Relaxed surfaces of PdGeO4Cs2 (P42/m)

Miller indices refer to the conventional cell with roughly a = 11.4 Å, c = 6.3 Å. A slab's termination, or an adsorbate's site, needn't be the most stable one. Unless it was free, the lattice is the bulk crystal's, which may come from another functional.

A (101) slab (16 Cs, 8 Ge, 32 O and 8 Pd atoms), relaxed in r2SCAN with the first 28 atoms held:
64
Lattice="11.1539 0 0 0 12.767 0 0 0 27.9398" pbc="T T F"
O 10.521 7.023 11.721
O 3.851 3.56 11.798
O 9.632 9.712 11.928
O 6.957 3.204 11.997
O 1.114 9.409 12.096
O 1.949 5.811 12.249
Pd 0 5.289 12.613
Ge 10.798 8.519 12.592
Cs 3.63 8.14 12.803
Cs 9.738 1.561 12.912
O 9.205 4.705 12.865
Cs 2.398 1.362 13.023
Cs 7.751 7.282 13.281
O 0.633 3.618 13.617
O 10.521 8.472 14.323
Cs 3.403 4.808 14.659
Cs 8.756 10.728 14.917
Cs 1.416 10.529 15.028
Cs 7.524 3.95 15.137
O 1.949 7.385 15.074
Ge 0.356 3.571 15.348
Pd 0 6.801 15.327
O 9.205 6.279 15.69
O 10.04 2.681 15.844
O 4.197 8.885 15.943
O 1.522 2.378 16.012
O 7.303 8.53 16.141
O 0.633 5.067 16.219
O 0.52 0.755 8.159
Cs 8.827 1.329 8.362
Cs 3.094 2.118 8.685
O 1.911 4.502 9.696
Cs 1.609 7.65 9.67
Cs 8.566 7.9 9.716
Ge 0.461 0.445 9.842
Pd 0.095 3.802 10.191
O 9.308 3.316 10.313
O 10.099 12.462 10.448
O 0.8 1.978 10.722
O 4.227 5.967 10.657
O 1.566 12.08 10.665
O 7.328 5.555 10.774
Ge 2.895 4.88 11.104
Pd 5.595 4.579 11.324
Pd 0.01 10.94 11.284
Ge 8.298 4.218 11.435
Ge 2.856 7.872 16.505
Pd 5.559 7.511 16.616
Pd 11.144 1.15 16.655
Ge 8.259 7.209 16.836
O 3.826 6.535 17.166
O 10.354 10.112 17.218
O 9.588 0.009 17.275
O 6.927 6.123 17.283
O 1.054 12.395 17.492
O 1.846 8.774 17.626
Pd 11.059 8.288 17.749
Ge 10.693 11.645 18.098
Cs 2.588 4.19 18.223
O 9.243 7.588 18.244
Cs 9.545 4.44 18.269
Cs 8.06 9.972 19.255
Cs 2.327 10.761 19.578
O 10.633 11.334 19.781

A (001) slab (16 Cs, 8 Ge, 32 O and 8 Pd atoms), relaxed in r2SCAN with the first 27 atoms held:
64
Lattice="11.1539 0 0 0 11.1539 0 0 0 28.74" pbc="T T F"
Pd 5.577 0 12.849
Ge 2.832 0.356 12.849
O 7.303 1.114 12.849
O 4.197 1.522 12.849
Cs 1.416 3.403 12.849
Cs 8.756 3.63 12.849
Cs 2.398 7.524 12.849
Cs 9.738 7.751 12.849
O 6.957 9.632 12.849
O 3.851 10.04 12.849
Ge 8.322 10.798 12.849
O 1.949 0.633 14.338
O 9.205 10.521 14.338
Pd 0 0 14.402
O 10.521 1.949 14.466
O 0.633 9.205 14.466
Cs 7.751 1.416 15.955
Cs 3.63 2.398 15.955
Ge 10.798 2.832 15.955
O 1.114 3.851 15.955
O 9.632 4.197 15.955
Pd 0 5.577 15.955
O 1.522 6.957 15.955
O 10.04 7.303 15.955
Ge 0.356 8.322 15.955
Cs 7.524 8.756 15.955
Cs 3.403 9.738 15.955
O 10.355 1.853 8.477
O 0.799 9.301 8.477
Pd 0 0 8.667
Cs 2.856 2.101 9.016
Cs 8.298 9.053 9.016
Ge 10.685 2.876 9.846
Ge 0.469 8.278 9.846
Cs 7.655 1.655 9.894
O 1.039 3.821 9.891
O 10.115 7.333 9.891
Cs 3.499 9.499 9.894
O 9.573 4.246 10.004
Pd 0 5.577 9.971
O 1.581 6.908 10.004
Pd 0 0 11.327
O 1.944 0.601 11.334
O 10.481 1.91 11.325
O 0.673 9.244 11.325
O 9.21 10.553 11.334
Pd 0 0 17.385
O 1.931 0.672 17.389
O 10.567 1.938 17.445
O 0.587 9.216 17.445
O 9.223 10.482 17.389
O 4.294 1.621 18.717
O 6.86 9.533 18.717
Pd 5.577 0 18.836
Cs 1.779 3.746 18.849
Cs 9.375 7.407 18.849
Ge 2.844 0.594 18.927
Ge 8.309 10.56 18.927
O 7.38 0.935 18.97
O 3.774 10.219 18.97
O 1.746 1.004 20.195
O 9.408 10.15 20.195
Cs 10.031 1.778 20.436
Cs 1.123 9.376 20.436

A (112) slab (32 Cs, 16 Ge, 64 O and 16 Pd atoms), relaxed in r2SCAN with the first 64 atoms held:
128
Lattice="15.7739 0 0 0 16.953 0 0 0 30.0291" pbc="T T F"
Cs 12.149 11.08 12.444
Cs 12.366 2.107 12.639
O 4.044 1.654 12.818
Ge 2.254 1.785 12.766
O 4.376 10.09 12.834
O 8.817 14.135 12.841
O 0.93 5.705 12.96
Ge 6.136 9.794 12.951
O 13.949 4.826 13.169
O 6.062 13.349 13.288
O 1.935 0.148 13.411
Cs 9.292 8.72 13.373
Cs 8.758 0.042 13.453
O 1.892 8.315 13.533
Pd 0 3.983 13.57
O 5.995 8.128 13.606
Pd 3.943 8.222 13.57
Pd 7.887 12.46 13.57
Pd 3.943 16.698 13.57
O 5.952 16.296 13.728
Cs 14.902 16.401 13.686
Cs 14.369 7.723 13.766
O 1.825 3.094 13.851
O 9.712 11.618 13.97
Ge 1.751 6.65 14.189
O 6.957 10.738 14.179
O 14.844 2.308 14.298
O 3.511 6.353 14.305
O 3.843 14.789 14.321
Ge 5.633 14.658 14.373
Cs 11.294 14.336 14.5
Cs 11.512 5.363 14.695
Cs 4.262 3.741 15.334
Cs 4.479 11.722 15.529
O 12.263 2.752 15.724
O 0.93 6.796 15.731
O 11.93 11.269 15.708
Ge 10.141 11.399 15.656
Ge 14.023 2.455 15.84
O 8.817 15.32 15.85
O 6.062 14.44 16.059
O 13.949 6.01 16.178
Cs 1.405 1.382 16.263
Cs 0.872 9.656 16.343
O 9.822 9.762 16.301
O 9.779 0.976 16.423
O 13.882 0.79 16.496
Pd 11.83 0.883 16.46
Pd 0 5.121 16.46
Pd 11.83 9.36 16.46
Pd 7.887 13.598 16.46
O 13.839 8.957 16.618
Cs 7.015 9.063 16.576
Cs 6.482 0.384 16.656
O 9.712 12.709 16.741
O 1.825 4.279 16.86
O 14.844 3.4 17.069
Ge 9.638 16.264 17.079
O 11.73 7.451 17.211
O 6.957 11.923 17.188
O 11.398 15.968 17.195
Ge 13.52 7.32 17.263
Cs 3.407 6.997 17.39
Cs 3.625 14.978 17.585
Cs 12.692 2.608 8.171
O 9.673 9.505 8.269
O 14.64 0.382 8.44
Cs 10.857 12.258 8.413
Cs 7.428 7.99 9.193
Cs 1.476 0.084 9.3
Ge 10.359 9.247 9.813
Ge 13.973 0.11 9.997
O 12.11 9.148 10.12
O 8.684 13.148 10.134
O 12.245 0.558 10.155
O 13.92 3.718 10.502
O 9.94 7.705 10.63
Cs 0.729 7.611 10.702
Pd 11.909 7.248 10.84
O 13.821 15.47 10.777
Pd 11.8 15.638 10.807
O 9.729 15.76 10.809
O 13.922 6.713 10.93
O 9.864 10.604 10.892
Pd 8.022 11.42 10.893
Cs 6.624 15.326 10.892
Pd 15.67 2.859 10.973
O 1.794 2.214 11.126
O 14.98 0.977 11.21
Ge 9.648 14.057 11.297
O 7.004 9.769 11.423
O 11.37 13.692 11.379
Ge 13.462 5.099 11.498
O 11.714 5.326 11.564
Cs 3.581 4.684 11.761
Cs 3.531 12.697 12.067
Cs 12.243 13.361 17.962
Cs 12.192 4.42 18.268
O 4.06 3.778 18.465
Ge 2.312 4.006 18.531
O 8.77 16.288 18.606
Ge 6.126 12 18.732
O 4.404 12.366 18.65
O 0.794 8.127 18.819
O 13.98 6.89 18.903
O 1.852 2.391 19.1
Pd 0.104 6.246 19.056
Cs 9.149 10.731 19.137
Pd 7.752 14.638 19.136
O 5.91 15.454 19.137
Pd 3.865 1.857 19.189
O 6.045 10.298 19.22
Pd 3.974 10.42 19.222
Cs 15.045 1.494 19.328
O 1.953 10.588 19.252
O 5.834 1.399 19.4
O 1.854 5.387 19.527
O 3.529 8.547 19.874
O 7.09 12.91 19.895
O 3.664 16.91 19.909
Ge 1.801 8.995 20.032
Ge 5.415 16.811 20.217
Cs 14.298 9.02 20.729
Cs 8.346 1.115 20.836
O 1.134 8.723 21.59
Cs 4.917 13.8 21.616
O 6.101 16.552 21.76
Cs 3.081 6.496 21.858

A (201) slab (24 Cs, 12 Ge, 48 O and 12 Pd atoms), relaxed in r2SCAN with the first 37 atoms held:
96
Lattice="11.1539 0 0 0 16.6961 0 0 0 30.0824" pbc="T T F"
Cs 1.416 1.755 12.509
O 10.521 16.277 12.511
Pd 0 5.519 12.966
Cs 9.738 9.283 13.423
O 0.633 11.457 13.421
Cs 2.398 9.131 13.593
O 1.949 15.493 13.575
O 4.197 0.499 13.909
O 9.632 4.597 13.993
Cs 3.403 12.921 14.02
Pd 0 15.023 14.004
O 7.303 0.227 14.212
O 1.114 4.366 14.251
O 9.205 14.647 14.517
O 10.521 1.987 14.671
Cs 7.524 12.265 14.75
Ge 2.832 16.416 14.777
Ge 10.798 3.685 15.009
Pd 5.577 16.178 15.041
Ge 0.356 11.975 15.074
Cs 3.63 3.395 15.332
Ge 8.322 15.941 15.306
O 0.633 13.674 15.411
O 1.949 1.013 15.565
O 10.04 11.295 15.832
O 3.851 15.434 15.87
Pd 0 0.638 16.079
Cs 7.751 2.74 16.062
O 1.522 11.063 16.089
O 6.957 15.162 16.173
O 9.205 0.167 16.507
Cs 8.756 6.53 16.49
O 10.521 4.203 16.661
Cs 1.416 6.378 16.659
Pd 0 10.142 17.116
Cs 9.738 13.905 17.573
O 0.633 16.08 17.571
Cs 1.584 13.94 8.405
Cs 8.542 14.141 8.351
Pd 10.937 0.725 8.669
O 0.466 7.086 9.179
Cs 8.758 7.594 9.249
Cs 3.065 8.492 9.314
O 1.863 11.086 9.5
O 4.178 12.81 9.863
O 9.447 16.528 9.906
O 7.315 12.45 10.142
O 1.071 16.365 10.068
Pd 0.05 10.57 10.193
O 9.255 10.156 10.443
O 10.52 14.017 10.496
Ge 2.862 11.934 10.678
Ge 0.414 7.253 10.882
Ge 10.754 15.74 10.853
Pd 5.569 11.731 10.955
Ge 8.278 11.402 11.213
O 0.741 8.991 11.258
Cs 3.678 15.579 11.253
O 1.915 13.191 11.468
O 10.068 6.705 11.694
O 3.848 10.901 11.717
O 1.537 6.436 11.997
Pd 11.15 12.743 11.955
Cs 7.666 14.902 11.997
O 6.91 10.697 12.089
Cs 8.753 2.055 12.311
O 9.226 12.302 12.395
O 1.922 3.355 17.679
Cs 2.395 13.724 17.904
O 4.23 4.97 17.966
Cs 3.472 0.758 18.116
Pd 0.002 2.896 18.131
O 9.63 9.21 18.08
O 7.315 4.773 18.35
O 1.086 8.952 18.375
O 9.226 2.475 18.59
O 10.429 6.642 18.783
Cs 7.499 0.05 18.874
Ge 2.876 4.251 18.859
Pd 5.583 3.957 19.112
Ge 10.751 8.376 19.188
Ge 0.409 16.539 19.302
Ge 8.289 3.726 19.394
O 0.634 1.643 19.572
O 1.89 5.509 19.606
O 3.849 3.238 19.941
Pd 11.106 5.07 19.856
O 10.016 16.053 19.913
O 1.849 15.901 20.06
O 6.958 2.884 20.209
O 9.304 4.572 20.56
Cs 8.083 7.141 20.794
Cs 2.418 8.051 20.839
O 10.7 8.507 20.891
Cs 9.604 1.602 21.618
Cs 2.659 1.373 21.687
